Relaxed structures from a DFT study of interstitial H at the P core of the 90° Shockley partial in InP (F-43m)

They can include metastable forms and reference structures, such as a clean host or a free molecule. Learned potentials proposed many of the starting structures, and made any amorphous part.

The host after the guest has left (288 In and 288 P atoms), relaxed in r2SCAN:
576
Lattice="20.4103 -20.5032 0.021 22.9027 20.5032 -0.0398 0 0 16.707" pbc="T T T"
P 25.868 -10.655 0.005
In 28.271 -9.827 0.009
P 21.141 -7.275 0.01
P 28.299 -7.275 0.033
In 23.55 -6.405 0.018
P 23.694 -3.847 0.028
In 18.943 -2.998 0.011
In 26.097 -2.965 0.035
P 19.371 -0.465 0.009
P 3.521 -0.439 0.035
P 26.462 -0.418 0.037
In 8.184 0.407 0.02
In 21.774 0.432 0.005
In 28.861 0.478 0.028
P 22.068 2.981 0.016
P 15 3.097 -0.008
In 17.379 3.881 0.013
In 24.48 3.862 0.026
P 17.446 6.423 0.016
P 24.598 6.419 0.01
P 31.849 6.388 0.039
In 12.652 7.239 -0.017
In 19.836 7.265 0.009
In 27.012 7.282 0.018
P 12.646 9.782 -0.002
P 19.85 9.816 0.001
P 27.053 9.84 -0.012
In 15.051 10.581 0.043
In 22.242 10.688 -0.016
In 29.472 10.697 -0.008
In 17.395 14.004 -0.027
In 30.701 -6.47 0.056
P 30.77 -3.914 0.098
P 29.291 3.007 0.051
In 31.759 3.82 0.134
P 15.025 13.124 0.1
In 14.553 0.583 0.206
In 33.16 -3.16 0.285
P 33.729 -0.666 0.813
In 12.057 0.59 1.465
P 35.848 -0.631 1.591
P 12.764 -3.721 1.921
In 40.744 0.427 1.886
P 17.589 -17.522 2.007
In 20.008 -16.661 2.042
In 12.682 -6.3 2.015
In 36.477 -3.131 2.018
P 4.386 2.977 2.043
P 11.421 3.033 2.013
In 35.485 3.698 2.018
In 6.751 3.895 2.019
P 35.489 6.3 2.028
In 9.06 7.276 2.036
P 25.818 13.265 2.045
In 20.972 14.089 2.037
P 20.829 16.648 1.984
In 23.215 17.519 1.992
P 22.768 20.058 1.96
P 19.895 -14.107 2.063
P 27.076 -14.062 2.064
In 15.014 -13.282 2.062
In 22.305 -13.25 2.076
P 15.032 -10.701 2.07
P 22.28 -10.693 2.086
P 29.446 -10.685 2.092
In 31.86 -9.918 2.107
In 10.219 -9.764 2.09
In 17.461 -9.836 2.082
In 24.68 -9.827 2.097
P 31.849 -7.38 2.125
P 17.521 -7.27 2.096
P 24.72 -7.272 2.107
P 10.239 -7.177 2.081
In 19.949 -6.416 2.101
In 27.119 -6.425 2.117
P 20.102 -3.857 2.118
P 27.215 -3.868 2.125
P 5.227 -3.809 2.072
In 22.525 -2.979 2.118
In 7.652 -2.91 2.119
In 15.294 -2.935 2.064
P 29.931 -0.483 2.113
P 15.915 -0.448 2.129
P 22.886 -0.433 2.127
In 4.778 0.432 2.099
In 18.293 0.407 2.132
In 25.294 0.464 2.121
P 18.51 2.964 2.102
P 25.673 3.005 2.125
In 20.901 3.837 2.114
In 13.784 3.932 2.057
P 21.011 6.395 2.099
P 28.223 6.426 2.114
P 13.838 6.466 2.093
In 16.25 7.234 2.106
In 23.407 7.275 2.101
In 30.658 7.265 2.137
P 16.257 9.777 2.125
P 23.443 9.835 2.076
P 30.703 9.84 2.084
In 18.641 10.646 2.087
In 25.849 10.704 2.076
P 18.595 13.2 2.066
In 28.233 14.135 2.052
In 34.233 -6.574 2.22
In 29.603 -3.03 2.157
P 7.232 -0.374 2.236
P 32.98 2.861 2.224
In 28.113 3.866 2.155
P 34.166 -4.035 2.404
In 32.26 0.392 2.638
P 12.325 -0.421 3.858
In 37.069 0.419 3.85
P 39.548 -0.443 3.956
P 21.211 -17.521 4.127
P 16.267 -14.115 4.141
P 13.869 -7.188 4.139
P 37.698 -3.902 4.114
In 3.937 -2.982 4.143
In 11.655 -2.886 4.08
P 3.511 -0.442 4.128
In 1.097 0.43 4.068
P 14.919 2.965 4.132
P 36.827 2.96 4.07
P 7.87 3.106 4.13
In 39.27 3.827 4.06
In 10.262 3.937 4.11
P 10.252 6.479 4.126
In 34.303 7.233 4.129
P 22.181 13.234 4.124
P 29.514 13.326 4.137
In 17.397 14.041 4.148
In 24.579 14.101 4.124
P 24.437 16.656 4.083
In 19.634 17.522 4.062
In 23.616 -16.664 4.152
P 23.497 -14.11 4.163
In 18.69 -13.255 4.153
In 25.894 -13.255 4.169
P 11.423 -10.682 4.17
P 18.676 -10.695 4.165
P 25.852 -10.702 4.182
In 28.249 -9.877 4.185
In 13.838 -9.772 4.151
In 21.091 -9.837 4.175
P 21.146 -7.279 4.186
P 28.25 -7.335 4.203
In 30.661 -6.599 4.215
In 16.321 -6.372 4.182
In 23.55 -6.407 4.195
In 9.039 -6.233 4.172
P 30.631 -4.074 4.216
P 23.69 -3.851 4.206
P 16.443 -3.81 4.2
P 9.073 -3.627 4.178
In 18.914 -2.978 4.207
In 26.091 -2.984 4.216
P 26.424 -0.436 4.22
In 14.722 0.392 4.206
In 28.807 0.432 4.179
P 22.08 2.98 4.207
P 29.34 2.956 4.235
In 17.312 3.807 4.181
In 24.489 3.864 4.217
P 17.414 6.364 4.192
P 24.612 6.425 4.192
P 31.873 6.352 4.229
In 19.806 7.233 4.182
In 12.652 7.278 4.183
In 27.026 7.3 4.199
P 12.643 9.817 4.194
P 19.837 9.789 4.166
P 27.08 9.866 4.166
In 15.057 10.587 4.213
In 22.226 10.675 4.159
In 29.503 10.747 4.165
P 19.357 -0.446 4.276
In 21.78 0.429 4.258
In 31.836 3.771 4.323
P 15.041 13.126 4.255
In 8.36 0.589 4.364
In 32.925 -3.143 4.474
P 32.247 -0.654 5.113
In 10.842 0.587 5.647
P 36.149 -0.512 6.002
In 40.829 0.434 6.045
P 30.216 -0.617 6.056
P 20.846 16.648 6.148
P 22.853 20.073 6.13
P 17.591 -17.52 6.192
In 20.012 -16.663 6.219
P 19.9 -14.106 6.243
In 15.075 -13.222 6.234
P 15.06 -10.656 6.235
P 5.202 -3.834 6.225
In 36.522 -3.061 6.199
In 7.616 -2.916 6.239
P 4.37 2.984 6.228
P 11.424 3.037 6.176
In 35.64 3.846 6.22
In 6.747 3.887 6.244
In 13.816 3.85 6.234
P 35.559 6.406 6.216
In 9.062 7.275 6.228
P 23.435 9.831 6.249
In 18.641 10.63 6.249
In 25.842 10.697 6.246
P 18.609 13.182 6.216
P 25.805 13.255 6.215
In 20.981 14.088 6.208
In 28.219 14.118 6.214
In 23.23 17.524 6.17
P 27.076 -14.065 6.272
In 22.31 -13.252 6.255
P 22.282 -10.693 6.266
P 29.45 -10.68 6.277
In 31.855 -9.88 6.308
In 10.221 -9.764 6.258
In 17.488 -9.815 6.253
In 24.68 -9.827 6.268
P 17.545 -7.257 6.257
P 24.719 -7.273 6.285
P 31.849 -7.337 6.327
P 10.238 -7.178 6.258
In 19.971 -6.406 6.277
In 27.12 -6.443 6.296
In 12.681 -6.301 6.252
P 20.132 -3.852 6.284
P 27.206 -3.888 6.312
P 12.751 -3.718 6.264
In 29.597 -3.111 6.293
In 22.558 -2.977 6.309
In 15.26 -2.92 6.31
P 6.983 -0.43 6.291
P 22.989 -0.439 6.329
In 4.61 0.425 6.253
In 18.125 0.418 6.349
P 18.481 2.962 6.28
P 25.697 3.005 6.308
In 20.882 3.831 6.285
In 28.136 3.853 6.306
P 13.83 6.408 6.256
P 21 6.391 6.272
P 28.235 6.416 6.286
In 16.232 7.218 6.277
In 23.397 7.271 6.271
In 30.665 7.269 6.298
P 16.253 9.764 6.292
P 30.704 9.844 6.254
In 34.249 -6.556 6.352
P 34.216 -4.012 6.445
P 15.662 -0.384 6.434
In 25.406 0.456 6.362
P 33.223 2.944 6.406
In 33.889 0.47 6.707
P 10.567 -0.436 8.024
In 37.415 0.411 8.013
P 37.74 -3.966 8.249
P 39.785 -0.459 8.185
In 19.669 17.486 8.247
P 21.207 -17.518 8.314
In 23.608 -16.656 8.335
P 16.285 -14.09 8.325
P 23.508 -14.096 8.345
In 18.706 -13.235 8.336
In 25.893 -13.196 8.346
P 18.687 -10.674 8.347
In 13.852 -9.796 8.332
P 13.907 -7.228 8.316
In 8.956 -6.362 8.348
P 8.853 -3.807 8.346
In 3.968 -2.971 8.323
In 11.274 -2.903 8.25
In 1.112 0.432 8.298
P 36.885 2.931 8.28
P 7.923 2.984 8.312
P 14.995 3.097 8.346
In 10.285 3.894 8.276
In 39.296 3.854 8.264
P 10.248 6.443 8.311
In 12.649 7.25 8.342
In 34.314 7.259 8.313
P 19.849 9.818 8.342
P 27.053 9.837 8.339
In 22.239 10.693 8.334
In 29.471 10.698 8.339
P 22.191 13.25 8.302
P 29.442 13.259 8.312
In 17.415 13.99 8.302
In 24.592 14.112 8.302
P 24.459 16.667 8.264
P 11.425 -10.662 8.351
P 25.878 -10.646 8.359
In 21.104 -9.819 8.357
In 28.282 -9.809 8.362
P 21.163 -7.258 8.369
P 28.318 -7.253 8.385
In 16.351 -6.396 8.35
In 23.575 -6.39 8.381
In 30.718 -6.419 8.409
P 16.505 -3.843 8.355
P 23.746 -3.828 8.397
P 30.799 -3.847 8.417
In 18.955 -2.99 8.378
In 26.163 -2.95 8.419
P 19.393 -0.457 8.38
P 3.533 -0.435 8.384
P 26.754 -0.427 8.366
In 8.173 0.408 8.371
In 21.804 0.433 8.395
In 29.275 0.422 8.393
P 22.073 2.985 8.376
P 29.417 2.977 8.371
In 17.372 3.885 8.368
In 24.485 3.866 8.384
P 17.442 6.427 8.369
P 24.598 6.422 8.364
P 31.893 6.364 8.379
In 19.831 7.269 8.357
In 27.015 7.277 8.365
P 12.643 9.796 8.365
In 15.052 10.586 8.377
P 15.036 13.129 8.406
In 31.888 3.783 8.46
In 33.217 -3.117 8.595
In 14.541 0.584 8.56
P 34.042 -0.65 9.082
In 12.047 0.591 9.817
P 36.107 -0.697 9.91
P 12.761 -3.718 10.274
In 40.873 0.45 10.305
P 20.855 16.632 10.345
P 22.857 20.058 10.345
P 17.615 -17.509 10.389
In 20.028 -16.645 10.409
P 19.913 -14.091 10.424
P 27.08 -14.052 10.42
In 15.044 -13.253 10.417
In 22.322 -13.234 10.434
P 15.05 -10.677 10.426
P 22.302 -10.675 10.443
P 29.449 -10.666 10.45
In 10.22 -9.757 10.445
In 17.478 -9.818 10.437
P 10.238 -7.172 10.434
In 12.682 -6.296 10.37
P 5.222 -3.808 10.427
In 36.583 -3.205 10.356
In 15.29 -2.932 10.417
P 4.385 2.983 10.399
P 11.417 3.034 10.366
In 35.574 3.752 10.382
In 6.75 3.902 10.374
In 13.78 3.933 10.41
P 35.524 6.34 10.388
P 28.241 6.403 10.443
P 13.837 6.467 10.446
In 9.062 7.292 10.393
In 23.402 7.283 10.45
P 23.438 9.843 10.428
P 30.706 9.839 10.426
In 18.645 10.63 10.432
In 25.846 10.707 10.424
P 18.608 13.178 10.401
P 25.814 13.268 10.398
In 20.983 14.076 10.394
In 28.23 14.136 10.404
In 23.237 17.512 10.354
In 31.854 -9.877 10.47
In 24.702 -9.803 10.453
P 17.539 -7.253 10.452
P 31.849 -7.33 10.493
P 24.761 -7.245 10.466
In 34.263 -6.608 10.538
In 19.969 -6.4 10.459
In 27.163 -6.384 10.477
P 20.139 -3.841 10.475
P 27.325 -3.821 10.502
In 22.57 -2.961 10.479
In 29.734 -2.969 10.539
In 7.648 -2.909 10.473
P 15.907 -0.445 10.48
P 23.022 -0.423 10.47
In 4.774 0.436 10.459
In 18.282 0.416 10.482
In 25.49 0.44 10.452
P 18.506 2.972 10.454
P 25.712 2.997 10.456
In 28.155 3.835 10.462
In 20.896 3.851 10.463
P 21.005 6.407 10.45
In 16.246 7.24 10.457
In 30.67 7.262 10.459
P 16.253 9.783 10.468
P 7.229 -0.373 10.591
P 30.332 -0.444 10.598
P 33.079 2.95 10.609
P 34.253 -4.081 10.666
In 32.784 0.431 10.984
In 37.149 0.391 12.115
P 12.319 -0.42 12.208
P 39.603 -0.455 12.317
In 11.65 -2.886 12.434
P 36.834 2.919 12.446
In 39.267 3.827 12.434
In 19.664 17.507 12.423
P 21.224 -17.514 12.496
In 23.627 -16.651 12.513
P 16.266 -14.115 12.501
P 23.512 -14.094 12.522
In 18.691 -13.251 12.511
In 25.908 -13.228 12.526
P 11.425 -10.676 12.524
P 18.684 -10.69 12.52
P 25.88 -10.669 12.539
In 13.839 -9.768 12.506
In 21.101 -9.827 12.53
In 28.277 -9.82 12.543
P 21.168 -7.268 12.54
P 13.871 -7.185 12.492
In 16.323 -6.369 12.534
In 9.036 -6.232 12.526
P 37.753 -3.979 12.463
P 16.446 -3.807 12.548
P 9.07 -3.626 12.532
In 3.94 -2.984 12.506
In 18.916 -2.972 12.547
P 3.527 -0.443 12.502
In 1.121 0.437 12.468
P 14.919 2.966 12.483
P 22.087 2.985 12.542
P 7.869 3.106 12.484
In 17.31 3.816 12.533
In 10.26 3.938 12.464
In 24.5 3.863 12.541
P 17.411 6.373 12.545
P 24.615 6.425 12.53
P 10.252 6.48 12.479
In 19.804 7.238 12.539
In 34.305 7.242 12.483
In 12.651 7.28 12.533
In 27.031 7.293 12.525
P 12.642 9.82 12.541
P 19.833 9.793 12.526
P 27.08 9.861 12.507
In 22.225 10.674 12.517
In 29.502 10.745 12.508
P 22.179 13.233 12.49
P 29.512 13.325 12.487
In 17.421 13.978 12.498
In 24.579 14.097 12.485
P 24.439 16.652 12.454
P 28.31 -7.264 12.567
In 30.713 -6.457 12.591
In 23.577 -6.388 12.55
P 30.791 -3.894 12.639
P 23.752 -3.831 12.561
In 26.166 -2.953 12.586
P 19.372 -0.441 12.605
P 26.618 -0.415 12.584
In 14.716 0.394 12.556
In 21.801 0.432 12.555
In 29.061 0.459 12.636
P 29.337 3.005 12.588
P 31.868 6.394 12.57
In 15.059 10.58 12.566
P 15.045 13.116 12.604
In 8.358 0.588 12.72
In 31.794 3.828 12.666
In 33.193 -3.172 12.793
P 33.841 -0.682 13.241
In 10.842 0.587 14.001
P 35.937 -0.685 14.055
In 40.786 0.426 14.441
In 36.53 -3.185 14.524
P 11.426 3.036 14.528
P 20.837 16.648 14.53
In 23.223 17.524 14.538
P 22.821 20.071 14.505
P 17.592 -17.524 14.556
In 20.012 -16.66 14.58
P 19.899 -14.103 14.6
P 27.076 -14.064 14.626
In 15.024 -13.269 14.585
In 22.31 -13.244 14.61
P 15.039 -10.692 14.587
P 22.291 -10.684 14.62
P 29.446 -10.681 14.629
In 10.22 -9.763 14.612
In 17.468 -9.836 14.604
In 24.692 -9.808 14.622
P 17.535 -7.273 14.606
P 10.238 -7.177 14.611
P 24.747 -7.249 14.64
In 19.961 -6.415 14.622
In 12.68 -6.302 14.604
P 20.122 -3.859 14.623
P 5.205 -3.839 14.585
P 12.75 -3.719 14.615
In 22.547 -2.981 14.635
In 7.618 -2.918 14.597
P 22.96 -0.441 14.638
In 4.619 0.426 14.623
In 25.365 0.463 14.628
P 4.376 2.984 14.586
P 18.485 2.964 14.625
P 25.676 3.011 14.642
In 35.512 3.732 14.557
In 13.818 3.848 14.586
In 20.889 3.83 14.626
In 6.751 3.889 14.599
P 35.503 6.323 14.563
P 13.833 6.405 14.603
P 21.003 6.391 14.624
P 28.221 6.441 14.63
In 16.232 7.222 14.636
In 9.061 7.274 14.58
In 23.403 7.265 14.619
In 30.651 7.287 14.647
P 23.437 9.826 14.603
P 30.7 9.857 14.606
In 18.641 10.626 14.618
In 25.846 10.689 14.596
P 18.603 13.178 14.6
P 25.807 13.248 14.571
In 20.976 14.086 14.575
In 28.221 14.112 14.569
In 31.849 -9.888 14.652
P 31.847 -7.348 14.676
In 34.257 -6.621 14.729
In 27.15 -6.39 14.654
P 27.298 -3.829 14.681
In 29.698 -2.962 14.728
In 15.259 -2.919 14.658
P 6.989 -0.432 14.653
In 18.127 0.419 14.679
In 28.103 3.886 14.658
P 16.249 9.769 14.655
P 15.664 -0.383 14.778
P 30.204 -0.43 14.782
P 33.021 2.924 14.778
P 34.228 -4.097 14.876
In 32.663 0.405 15.207
In 37.054 0.372 16.301
P 10.576 -0.435 16.379
P 39.53 -0.458 16.479
In 11.279 -2.903 16.604
P 36.804 2.911 16.607
In 39.243 3.819 16.6
In 10.289 3.89 16.629
P 24.458 16.663 16.625
In 19.62 17.508 16.603
P 21.211 -17.523 16.667
In 23.609 -16.658 16.689
P 16.249 -14.121 16.674
P 23.503 -14.1 16.698
In 18.675 -13.257 16.686
In 25.887 -13.204 16.699
P 11.415 -10.682 16.701
P 18.667 -10.694 16.697
In 13.841 -9.812 16.682
In 21.085 -9.835 16.706
P 13.9 -7.241 16.667
In 8.959 -6.363 16.702
In 16.342 -6.406 16.699
P 16.495 -3.852 16.703
P 37.693 -3.946 16.652
P 8.858 -3.808 16.701
In 3.966 -2.974 16.679
In 1.096 0.426 16.659
P 7.927 2.982 16.664
P 10.249 6.438 16.661
In 34.288 7.233 16.661
P 22.19 13.246 16.664
P 29.445 13.258 16.668
In 24.592 14.107 16.659
